Relaxed structures: amorphous Hf48Zr41Sc11 oxynitride with 15% N

A learned potential made each cell by melting and quenching, and DFT then relaxed it at 0 K.

A cell of the glass, with its volume free (Hf17N10O55Sc4Zr15), relaxed in r2SCAN+rVV10:
101
Lattice="10.7636 0 0 0 10.7636 0 0 0 10.7636" pbc="T T T"
O 9.443 0.501 0.154
O 10.411 3.014 0.272
Sc 2.607 9.808 0.322
O 5.262 2.707 0.538
Sc 3.467 3.836 0.619
N 5.751 7.522 0.566
O 0.799 8.828 0.725
N 7.797 4.804 0.802
O 10.341 5.849 0.768
Hf 5.259 0.762 0.853
O 8.809 8.013 0.948
O 2.33 5.56 1.081
O 3.345 0.732 1.62
Zr 3.852 6.771 1.638
Hf 6.982 8.843 1.58
O 7.353 1.73 1.74
N 5.029 5.055 1.669
Hf 10.053 9.794 1.721
O 3.528 8.798 1.767
Hf 9.48 2.01 1.893
Hf 6.382 3.618 2.047
Hf 8.817 6.19 2.124
O 2.165 3.266 2.155
N 0.159 0.685 2.42
O 5.737 10.26 2.502
Hf 1.104 5 2.708
O 8.28 10.132 2.736
O 10.269 3.594 2.874
Zr 1.993 1.454 3.054
O 2.056 6.922 3.236
O 7.546 7.481 3.249
O 10.212 8.464 3.28
O 7.574 4.77 3.462
O 5.604 2.49 3.567
O 10.016 5.818 3.646
O 4.761 7.172 3.612
Sc 4.251 9.174 3.599
Zr 6.908 0.802 3.827
O 8.658 2.005 3.941
O 2.308 10.214 3.87
Hf 1.201 8.525 4.298
O 1.886 4.647 4.548
Zr 6.387 6.132 4.508
O 3.209 1.674 4.709
Hf 9.158 4.021 4.669
Zr 8.687 8.662 4.883
O 0.544 1.922 4.966
O 4.816 4.961 5.032
O 5.168 10.487 4.96
Zr 3.119 6.309 5.107
N 3.201 8.482 5.413
N 7.862 10.412 5.415
Zr 4.72 2.866 5.532
O 10.531 9.725 5.508
Sc 9.618 0.962 5.596
O 1.005 7.163 5.684
O 7.014 7.532 5.82
Hf 3.186 10.605 5.784
O 6.517 1.915 5.868
O 10.467 4.739 6.069
O 7.669 5.048 6.079
O 9.018 2.722 6.347
Hf 1.118 3.287 6.281
O 3.043 3.387 6.581
O 9.395 7.765 6.764
Zr 6.189 10.69 6.827
O 4.275 1.106 7.078
N 2.996 6.25 7.18
Zr 0.562 6.159 7.374
N 1.959 10.169 7.408
O 5.362 3.744 7.464
Hf 7.848 6.565 7.502
Zr 7.375 3.085 7.557
O 4.706 9.348 7.55
Hf 10.724 9.374 7.579
Hf 2.945 8.254 7.733
O 1.136 1.97 7.866
O 9.759 0.394 7.95
O 7.163 9.411 8.138
O 1.305 4.511 8.207
Hf 3.505 4.499 8.199
O 6.946 1.216 8.351
N 0.996 7.825 8.59
Hf 2.917 1.093 8.652
O 6.321 7.046 8.739
O 7.468 4.828 8.834
O 9.618 6.124 8.825
O 8.966 2.782 8.996
O 9.52 9.033 9.323
Hf 8.154 10.649 9.366
Zr 10.712 1.674 9.476
O 3.102 2.894 9.534
Zr 5.513 8.825 9.489
O 3.49 8.37 9.736
O 4.26 5.254 9.907
O 4.228 0.091 9.974
O 1.491 0.474 10.048
Zr 9.216 4.485 10.108
Zr 10.546 7.578 10.235
Zr 6.129 5.702 10.407
N 6.691 10.113 10.743

A cell of the glass, with its volume free (Hf18N10O57Sc4Zr15), relaxed in r2SCAN+rVV10:
104
Lattice="10.8752 0 0 0 10.8752 0 0 0 10.8752" pbc="T T T"
O 3.954 1.035 0.33
Hf 5.547 10.569 0.267
Sc 7.429 2.338 0.428
O 9.468 8.99 0.433
O 3.083 3.458 0.639
Hf 3.583 7.847 0.574
Sc 1.197 4.789 0.748
O 5.152 6.428 0.706
O 5.859 3.828 0.846
Hf 2.131 1.577 1.097
O 1.184 10.64 1.428
O 6.771 0.774 1.524
Sc 8.398 10.468 1.454
N 2.707 6.036 1.552
Zr 9.419 7.346 1.727
N 5.218 9.184 1.755
O 0.027 6.011 1.879
O 8.317 3.265 1.971
Zr 4.231 4.825 1.987
N 7.591 6.335 1.975
O 1.006 2.989 2.251
O 2.727 8.578 2.287
O 9.71 0.59 2.504
O 2.852 1.133 2.94
Hf 1.496 7.074 2.946
O 10.858 8.476 2.858
Zr 9.935 2.582 3.007
Zr 6.41 7.918 2.978
N 8.23 8.905 2.986
Zr 3.859 10.155 3.281
Zr 7.507 4.703 3.363
Zr 0.436 10.396 3.362
O 5.467 5.886 3.562
O 3.609 3.912 3.698
O 9.48 4.328 3.945
O 6.277 3.248 4.135
O 0.44 1.518 4.344
Hf 2.192 2.638 4.293
O 2.794 6.583 4.391
N 5.316 0.188 4.459
O 4.347 8.576 4.482
O 2.048 10 4.482
O 0.297 6.307 4.569
O 8.867 1.796 4.735
Hf 6.875 1.473 4.99
O 7.75 5.69 5.099
N 6.672 8.12 5.141
Hf 8.58 9.12 5.069
Hf 4.593 6.73 5.226
O 10.436 10.016 5.354
Sc 4.907 3.653 5.627
N 1.015 3.739 5.73
Zr 9.662 5.463 5.713
O 3.399 2.36 5.887
Hf 1.688 5.823 5.948
O 9.185 7.509 6.004
Hf 5.391 9.693 5.964
O 7.453 10.622 6.066
Hf 10.345 2.077 6.226
N 3.607 5.219 6.487
Hf 1.385 9.843 6.457
O 3.411 10.056 6.646
O 9.089 3.653 6.66
O 1.71 7.803 6.735
N 6.399 2.278 6.797
O 6.1 5.152 6.802
O 1.143 1.076 6.944
Zr 7.236 7.036 6.897
O 5.073 7.537 7.075
Zr 2.198 2.922 7.497
O 0.295 5.864 7.514
Hf 7.358 3.8 7.745
O 7.845 8.917 7.807
O 9.222 1.178 7.918
O 8.566 5.738 7.856
O 5.5 10.427 7.926
Zr 7.329 0.209 8.23
O 0.241 3.233 8.233
Zr 4.515 5.809 8.31
N 1.605 9.708 8.628
Hf 3.508 10.514 8.581
O 3.432 1.633 8.667
Hf 1.326 7.493 8.762
O 3.282 4.11 8.878
O 10.317 8.357 9.044
Hf 10.109 5.015 9.125
O 5.83 4.384 9.253
O 6.658 6.928 9.275
O 3.268 6.977 9.351
Hf 10.172 2.035 9.632
O 8.394 3.536 9.552
Hf 8.391 8.208 9.594
O 6.202 1.495 9.776
Zr 4.474 2.851 10.005
O 0.768 5.899 9.994
O 4.16 9.409 10.146
O 7.257 9.866 10.183
O 0.959 1.109 10.255
Zr 0.502 9.828 10.437
O 8.89 6.37 10.55
O 10.612 3.663 10.732
O 8.95 0.997 10.801
O 1.575 8.267 10.843
Zr 6.859 5.62 10.854

A cell of the glass, with its volume free (Hf17N10O55Sc4Zr15), relaxed in r2SCAN+rVV10:
101
Lattice="10.8742 0 0 0 10.8742 0 0 0 10.8742" pbc="T T T"
O 1.295 4.393 0.209
O 4.084 2.346 0.306
O 0.637 7.33 0.281
N 1.234 1.724 0.4
O 9.607 2.377 0.353
O 6.155 0.813 0.827
O 9.668 4.905 0.886
Hf 7.126 7.391 0.925
Hf 4.168 8.428 1.138
O 7.398 2.956 1.242
O 5.093 4.621 1.152
Hf 0.19 3.323 1.549
Zr 1.439 0.03 1.58
Hf 8.272 1.048 1.562
Hf 5.474 2.6 1.731
O 9.148 7.617 1.662
O 3.426 10.25 1.84
O 3.008 7.062 1.964
Zr 1.084 7.203 2.161
O 10.38 0.929 2.325
O 7.286 5.807 2.278
N 5.673 7.891 2.392
O 0.468 9.095 2.502
O 8.106 10.125 2.561
O 0.595 5.313 2.776
Hf 9.183 5.565 2.91
Hf 5.34 5.539 2.993
O 9.489 3.553 3.141
O 4.561 1.732 3.29
O 1.162 2.902 3.428
Zr 9.417 8.88 3.406
O 7.832 1.522 3.526
O 1.831 0.371 3.571
O 6.126 3.749 3.674
O 3.662 4.553 3.79
Hf 3.754 10.836 3.982
O 10.155 7.039 4.142
Zr 0.149 1.281 4.242
Zr 1.718 4.583 4.429
Zr 5.75 8.337 4.404
N 3.624 8.817 4.62
Zr 8.142 3.192 4.699
O 8.196 5.214 4.654
O 7.797 8.686 4.688
O 9.864 10.401 4.752
Hf 7.687 0.005 4.877
O 5.678 6.353 4.882
N 5.74 10.364 4.865
Zr 4.61 2.975 5.078
O 1.774 6.372 5.478
O 9.71 2.086 5.664
N 3.797 1.174 5.833
O 6.74 1.74 5.85
O 0.024 4.53 5.931
O 1.081 0.528 5.971
O 2.762 3.655 6.062
Zr 2.57 8.261 6.231
Sc 6.877 5.532 6.309
Zr 10.521 6.57 6.286
O 0.41 8.565 6.519
O 5.587 3.898 6.622
O 8.196 3.856 6.809
Hf 10.399 10.403 6.849
O 8.354 10.67 6.849
Zr 5.108 10.792 6.825
O 8.598 6.701 6.918
Sc 2.232 1.735 7.192
Zr 10.166 3.185 7.496
Hf 2.527 5.196 7.518
N 3.535 6.969 7.493
O 3.626 9.613 7.523
Hf 6.873 2.587 7.789
N 6.461 8.911 7.939
O 0.812 6.094 8.024
O 0.146 1.242 8.06
O 1.341 3.425 8.242
O 6.097 6.125 8.198
N 6.017 0.803 8.577
O 8.623 1.997 8.739
Zr 7.743 7.215 8.73
Hf 4.698 8.169 8.694
O 9.861 9.853 8.767
O 3.211 1.399 8.895
Zr 7.722 10.359 8.883
O 9.673 4.384 9.074
O 3.57 4.625 9.187
O 9.707 7.167 9.397
O 6.502 3.634 9.494
Zr 10.543 0.917 10.022
Hf 5.296 5.233 10.023
Sc 0.127 5.69 9.963
Sc 2.456 3.023 10.103
Hf 4.679 0.678 10.162
O 4.175 9.617 10.217
N 7.771 8.661 10.3
Hf 8.323 3.881 10.537
O 7.433 5.832 10.454
N 5.143 7.226 10.588
Hf 9.882 8.688 10.654
O 0.548 10.075 10.812
O 8.873 10.828 10.812

A cell of the glass, with its volume free (Hf18N10O57Sc4Zr15), relaxed in r2SCAN+rVV10:
104
Lattice="10.9347 0 0 0 10.9347 0 0 0 10.9347" pbc="T T T"
O 9.832 2.661 0.041
N 7.087 7.38 0.101
O 2.639 2.428 0.239
Hf 3.084 4.572 0.199
Hf 3.132 8.077 0.36
O 0.806 0.661 0.496
N 10.025 7.836 0.709
Hf 6.203 2.554 0.753
O 7.815 4.136 0.84
O 4.585 6.507 0.777
N 4.651 9.384 1.094
O 2.096 6.407 1.177
O 1.651 9.283 1.243
Zr 2.891 0.687 1.259
Zr 8.736 6.032 1.334
Hf 5.833 7.87 1.734
O 7.686 1.471 1.789
N 4.904 1.257 1.917
Hf 9.279 2.905 2.009
O 3.23 4.152 2.146
O 10.21 4.775 2.187
Hf 0.143 8.502 2.441
O 5.838 3.545 2.532
O 7.165 6.489 2.754
O 2.397 1.679 3.047
O 6.802 9.277 2.972
Zr 6.583 0.4 3.102
Zr 2.963 5.855 3.151
O 9.425 9.507 3.218
N 10.494 1.809 3.265
O 9.595 7.022 3.256
O 4.421 7.367 3.315
Zr 4.178 2.656 3.458
O 8.255 3.658 3.62
O 1.324 7.26 3.661
Zr 6.574 4.807 3.949
O 0.988 9.837 3.859
Zr 8.072 8.057 4.093
Sc 10.798 5.665 4.154
O 1.663 4.673 4.272
Zr 10.269 0.052 4.364
Hf 1.009 2.648 4.388
N 4.482 4.784 4.365
O 8.164 0.838 4.59
O 5.309 1.133 4.562
O 6.685 6.581 5.227
O 3.606 9.36 5.215
Zr 4.803 7.622 5.272
O 10.349 3.953 5.367
Hf 1.757 8.602 5.364
O 2.914 2.637 5.488
Hf 8.634 2.662 5.508
O 6.143 9.269 5.588
O 7.076 3.888 5.754
N 0.367 1.421 5.934
O 10.822 6.652 5.935
O 8.609 8.202 5.966
Zr 3.433 4.581 6.127
N 3.116 6.834 6.07
O 10.597 9.823 6.134
Zr 4.92 10.904 6.236
O 3.203 0.085 7.128
Sc 6.917 5.411 7.113
Zr 10.736 4.9 7.247
Zr 2.131 1.643 7.294
O 5.745 1.666 7.341
O 5.027 4.51 7.261
O 1.463 8.573 7.332
Hf 7.167 8.721 7.311
O 1.839 4.939 7.356
Sc 10.252 8.129 7.358
Zr 10.177 0.42 7.535
N 8.712 1.926 7.475
O 8.328 10.314 7.648
O 8.784 4.957 7.677
O 5.923 7.149 7.771
O 5.754 10.114 8.029
Hf 2.268 6.858 8.105
O 3.207 2.897 8.431
Zr 7.198 0.842 8.547
O 0.242 6.534 8.526
O 8.512 7.745 8.532
O 10.675 3.485 8.689
N 0.864 0.906 8.783
Hf 5.15 3.106 8.754
O 6.695 4.884 9.1
O 10.26 9.611 9.148
Hf 8.732 3.911 9.548
O 3.515 5.853 9.457
O 4.4 8.248 9.591
O 7.255 2.505 9.791
Hf 5.57 6.483 9.78
O 1.683 8.017 9.877
O 5.296 1.224 9.972
Hf 1.059 10.128 10.085
Hf 5.103 10.124 10.137
O 7.288 10.214 10.203
Hf 0.747 2.457 10.252
Hf 8.616 8.648 10.284
O 3.053 10.502 10.269
O 9.485 5.55 10.422
O 1.203 4.487 10.54
Sc 0.385 6.384 10.6
O 4.944 3.847 10.673

A cell of the glass, with its volume free (Hf18N10O57Sc4Zr15), relaxed in r2SCAN+rVV10:
104
Lattice="10.9936 0 0 0 10.9936 0 0 0 10.9936" pbc="T T T"
N 1.055 6.274 0.006
O 8.253 4.251 0.08
Zr 1.618 9.272 0.24
Sc 4.012 2.258 0.275
O 6.746 8.437 0.478
O 7.05 1.51 0.616
O 10.619 9.094 1.198
Hf 2.83 6.174 1.271
O 10.547 1.201 1.366
O 2.222 2.404 1.375
O 10.136 5.152 1.54
O 4.437 7.7 1.604
O 4.523 0.979 1.742
O 2.593 10.293 1.651
Hf 10.819 7.069 1.778
N 8.157 10.109 1.908
Zr 0.125 3.286 1.955
Hf 8.153 4.851 2.02
O 6.439 5.913 1.992
O 1.887 7.823 2.048
Zr 6.458 0.467 2.195
O 1.387 5.04 2.343
O 8.698 7.056 2.433
O 3.904 4.888 2.459
Zr 6.751 7.937 2.477
Hf 9.979 10.768 2.601
O 6.819 3.456 2.78
Zr 2.55 1.06 2.885
O 9.339 3.294 2.936
Hf 3.556 9.006 2.895
O 5.591 9.577 3.054
Hf 5.598 4.902 3.624
O 1.1 2.59 3.722
O 0.812 10.969 3.681
Hf 2.457 4.199 3.802
O 10.797 7.435 3.779
O 3.729 2.537 3.871
O 3.631 10.673 4.114
O 9.438 0.961 4.188
O 5.543 6.905 4.157
N 6.571 0.982 4.315
O 7.988 5.327 4.344
Hf 8.012 2.612 4.376
O 7.677 8.631 4.434
O 2.96 8.16 4.628
Zr 8.919 7.081 4.707
O 3.871 5.007 5.058
O 1.341 5.304 5.092
Zr 6.401 10.106 5.244
Hf 0.232 1.248 5.319
N 6.216 3.621 5.341
Sc 1.107 7.38 5.351
Zr 4.853 2.138 5.456
Zr 4.32 6.876 5.803
O 2.165 0.865 5.865
Hf 3.08 10.013 5.963
N 8.876 3.219 6.202
O 10.323 7.242 6.253
O 4.975 8.813 6.264
O 1.247 9.215 6.253
O 0.806 2.997 6.436
O 4.844 0.37 6.529
Zr 7.387 4.677 6.674
O 7.962 6.754 6.703
O 3.47 3.025 6.818
Hf 2.072 4.601 6.879
O 2.509 6.739 6.949
O 7.408 10.03 6.936
N 10.439 0.352 7.07
O 5.506 6.032 7.14
Zr 10.198 3.32 7.755
Sc 6.591 8.021 7.867
O 2.665 10.512 7.926
Hf 2.504 1.6 7.964
Hf 9.59 6.995 8.08
Zr 0.615 9.929 8.076
Hf 8.598 0.31 8.16
O 6.598 3.83 8.336
O 0.522 5.155 8.26
O 9.08 5.064 8.519
Sc 5.085 0.094 8.582
O 3.098 4.91 8.614
O 0.348 7.978 8.712
O 6.784 1.053 8.826
O 0.875 2.212 8.876
O 8.314 8.289 8.856
N 9.151 2.181 9.146
Zr 5.064 4.956 9.121
O 5.501 9.218 9.12
Hf 2.033 6.656 9.235
N 3.856 1.47 9.434
O 6.087 6.677 9.449
N 9.504 10.498 9.754
Hf 7.238 2.699 10.049
N 2.921 8.368 10.046
O 1.078 10.768 10.023
Hf 10.685 1.316 10.284
Zr 10.164 5.099 10.425
O 5.388 3.628 10.625
O 3.888 6.043 10.584
Hf 4.976 7.904 10.557
O 9.536 7.051 10.79
O 10.982 3.33 10.943
Zr 8.73 9.004 10.971

A cell of the glass, with its volume free (Hf17N10O55Sc4Zr15), relaxed in r2SCAN+rVV10:
101
Lattice="10.8513 0 0 0 10.8513 0 0 0 10.8513" pbc="T T T"
Hf 6.278 6.774 0.139
O 2.316 8.56 0.351
O 8.757 2.632 0.645
Zr 6.921 3.684 0.639
O 2.962 3.211 0.776
N 1.959 5.992 0.76
Hf 9.053 8.792 0.855
O 7.619 10.454 0.92
O 10.244 4.536 0.964
Zr 0.783 10.601 1.125
N 4.627 6.07 1.324
O 0.51 1.795 1.378
O 7.495 5.562 1.418
O 2.589 0.503 1.731
O 7.26 8.008 1.789
Sc 5.964 9.587 1.762
Sc 3.125 7.479 1.944
Zr 0.565 5.718 2.148
N 9.916 7.295 2.208
Hf 10.025 2.957 2.268
N 9.921 10.047 2.311
O 6.222 3.396 2.463
O 4.179 9.111 2.609
O 1.51 9.261 2.595
Zr 2.391 2.431 2.73
Hf 4.964 4.966 3.044
O 0.78 3.831 3.124
Hf 8.143 6.551 3.127
O 3.35 4.009 3.425
O 8.75 2.031 3.454
O 1.634 6.826 3.484
O 6.452 10.67 3.452
Sc 8.413 0.057 3.622
O 3.952 1.308 3.608
Hf 2.923 10.333 3.597
Zr 10.785 8.605 3.67
O 9.118 4.652 3.757
O 1.384 1.06 4.206
O 6.643 5.395 4.214
O 4.271 6.601 4.158
Hf 7.458 3.374 4.465
O 7.239 7.813 4.501
O 9.686 7.03 4.824
Hf 5.411 0.903 4.915
O 9.465 9.719 4.935
O 5.506 3.03 4.996
O 1.844 8.812 5.211
O 4.176 10.16 5.239
O 7.429 1.237 5.414
Zr 2.471 6.711 5.374
Hf 5.677 7 5.607
Zr 9.778 5.093 5.841
Zr 0.922 1.584 6.128
Zr 8.625 8.289 6.1
N 8.246 3.748 6.302
O 3.191 5.062 6.375
O 0.827 5.979 6.384
O 2.458 2.769 6.505
O 3.938 7.669 6.487
O 0.038 3.524 6.629
O 5.688 5.323 6.693
O 4.762 1.33 6.826
Zr 4.465 3.457 6.752
O 6.715 8.486 6.839
Hf 3.062 9.537 6.81
O 8.605 6.339 7.128
O 10.026 0.769 7.249
Zr 8.234 1.812 7.234
N 1.703 0.133 7.267
Zr 1.678 4.443 7.643
O 9.868 8.701 7.739
O 6.334 2.996 7.95
Zr 6.93 4.995 8.243
O 4.572 9.879 8.254
Hf 0.201 10.231 8.473
N 7.207 0.201 8.61
O 2.056 8.69 8.6
Zr 5.359 1.332 8.814
Hf 6.404 8.986 8.817
N 3.678 3.139 8.892
O 6.278 6.894 8.876
O 8.931 2.467 9.045
O 0.127 5.658 9.014
O 2.784 5.794 9.035
Sc 9.364 7.04 8.975
O 0.928 3.093 9.259
O 8.475 5.21 9.627
Zr 10.032 3.923 9.918
Hf 1.473 7.087 9.941
O 1.547 0.093 10.02
O 7.97 8.201 10.025
Hf 3.489 9.652 10.01
Hf 2.467 2.024 10.096
N 5.786 4.777 10.148
O 4.046 0.706 10.25
O 9.916 10.566 10.334
Hf 8.178 0.894 10.351
O 10.542 7.983 10.384
Hf 3.71 4.826 10.548
O 6.402 1.937 10.556
N 5.247 8.742 10.662
